Relaxed crystal structures

Na3HoCl6 (P21/c), relaxed in r2SCAN+rVV10:
{"group": "P2_1/c", "cell": {"a": 6.666, "b": 7.205, "c": 11.914, "beta": 122.96}, "sites": [["Na", "2a", 0, 0, 0], ["Na", "4e", 0.208, 0.0882, 0.7426], ["Ho", "2d", 0.5, 0, 0.5], ["Cl", "4e", 0.1112, 0.1798, 0.4315], ["Cl", "4e", 0.2526, 0.8081, 0.9208], ["Cl", "4e", 0.4055, 0.0623, 0.2583]]}

Na3Li3Al2F12 (Ia-3d), relaxed in r2SCAN+rVV10:
{"group": "Ia-3d", "cell": {"a": 11.969}, "sites": [["Al", "16a", 0, 0, 0], ["Na", "24c", 0.125, 0, 0.25], ["Li", "24d", 0.375, 0, 0.25], ["F", "96h", 0.9699, 0.0467, 0.1405]]}

Na2LiAlF6 (P21/c), relaxed in r2SCAN+rVV10:
{"group": "P2_1/n", "cell": {"a": 5.18, "b": 5.309, "c": 7.368, "beta": 90.22}, "sites": [["Al", "2a", 0, 0, 0], ["Li", "2d", 0, 0, 0.5], ["Na", "4e", 0.5122, 0.9507, 0.2497], ["F", "4e", 0.0818, 0.0218, 0.2374], ["F", "4e", 0.7194, 0.1939, 0.0406], ["F", "4e", 0.19, 0.2789, 0.9562]]}

Na3LiBe4F12 (Ia-3), relaxed in r2SCAN+rVV10:
{"group": "Ia-3", "cell": {"a": 11.405}, "sites": [["Be", "8a", 0, 0, 0], ["Li", "8b", 0.25, 0.25, 0.25], ["Na", "24d", 0.1338, 0, 0.25], ["Be", "24d", 0.3806, 0, 0.25], ["F", "48e", 0.9687, 0.0407, 0.1479], ["F", "48e", 0.8027, 0.2008, 0.0933]]}

NaLi2AlF6 (Pc), relaxed in r2SCAN+rVV10:
{"group": "Pn", "cell": {"a": 5.009, "b": 5.233, "c": 7.306, "beta": 90.48}, "sites": [["Al", "2a", 0, 0.7552, 0], ["Li", "2a", 0.001, 0.7525, 0.4987], ["Na", "2a", 0.5192, 0.6883, 0.2488], ["Li", "2a", 0.487, 0.8089, 0.7587], ["F", "2a", 0.0979, 0.8011, 0.2355], ["F", "2a", 0.8728, 0.7182, 0.7677], ["F", "2a", 0.7125, 0.947, 0.0495], ["F", "2a", 0.297, 0.5726, 0.9442], ["F", "2a", 0.1896, 0.0325, 0.9393], ["F", "2a", 0.8325, 0.4601, 0.0629]]}

NaLi2AlF6 (R3), relaxed in r2SCAN+rVV10:
{"group": "R3", "cell": {"a": 5.132, "c": 12.903}, "sites": [["Al", "3a", 0, 0, 0], ["Li", "3a", 0, 0, 0.5031], ["Na", "3a", 0, 0, 0.2693], ["Li", "3a", 0, 0, 0.7878], ["F", "9b", 0.762, 0.6949, 0.9129], ["F", "9b", 0.2713, 0.3125, 0.076]]}

NaLi2AlF6 (P21), no spin, relaxed in r2SCAN+rVV10:
{"group": "P2_1", "cell": {"a": 5.008, "b": 5.225, "c": 7.339, "beta": 90.32}, "sites": [["Al", "2a", 0.7446, 0, 0.7414], ["Li", "2a", 0.7523, -0.0022, 0.2585], ["Na", "2a", 0.2725, 0.9391, 0.0013], ["Li", "2a", 0.2466, 0.0327, 0.5004], ["F", "2a", 0.8454, 0.0281, 0.9779], ["F", "2a", 0.6275, 0.9554, 0.5107], ["F", "2a", 0.4527, 0.1881, 0.7928], ["F", "2a", 0.0428, 0.8225, 0.6871], ["F", "2a", 0.9161, 0.295, 0.6838], ["F", "2a", 0.5652, 0.7129, 0.7986]]}

NaLi2AlF6 (P-1), relaxed in r2SCAN+rVV10:
{"group": "P-1", "cell": {"a": 5.07, "b": 5.166, "c": 7.354, "alpha": 90.26, "beta": 90.11, "gamma": 87.4}, "sites": [["Al", "1a", 0, 0, 0], ["Al", "1h", 0.5, 0.5, 0.5], ["Li", "1b", 0, 0, 0.5], ["Li", "1e", 0.5, 0.5, 0], ["Na", "2i", 0.5114, 0.9496, 0.2485], ["Li", "2i", 1.0112, 0.4699, 0.2501], ["F", "2i", 0.0732, 0.0793, 0.2346], ["F", "2i", 0.3874, 0.5047, 0.2652], ["F", "2i", 0.6925, 0.1795, 0.0236], ["F", "2i", 0.7947, 0.6632, 0.4331], ["F", "2i", 0.158, 0.293, 0.9295], ["F", "2i", 0.3273, 0.8048, 0.5316]]}

NaLi2AlF6 (P42/n), relaxed in r2SCAN+rVV10:
{"group": "P4_2/n", "origin": 2, "cell": {"a": 7.24, "c": 7.283}, "sites": [["Na", "4e", 0.25, 0.75, 0.7793], ["Li", "2a", 0.25, 0.25, 0.25], ["Li", "2b", 0.25, 0.25, 0.75], ["Li", "4c", 0, 0, 0], ["Al", "4d", 0, 0, 0.5], ["F", "8g", 0.9444, 0.5639, 0.2336], ["F", "8g", 0.7661, 0.9514, 0.5768], ["F", "8g", 0.7378, 0.0585, 0.9631]]}

NaLi2AlF6 (I41/acd), relaxed in r2SCAN+rVV10:
{"group": "I4_1/acd", "origin": 2, "cell": {"a": 11.898, "c": 11.883}, "sites": [["Al", "16c", 0, 0, 0], ["Na", "16e", 0.122, 0, 0.25], ["Li", "8b", 0, 0.25, 0.125], ["Li", "16e", 0.3705, 0, 0.25], ["Li", "8a", 0, 0.25, 0.375], ["F", "32g", 0.9653, 0.0421, 0.1407], ["F", "32g", 0.1403, 0.9716, 0.0499], ["F", "32g", 0.044, 0.1451, 0.9788]]}
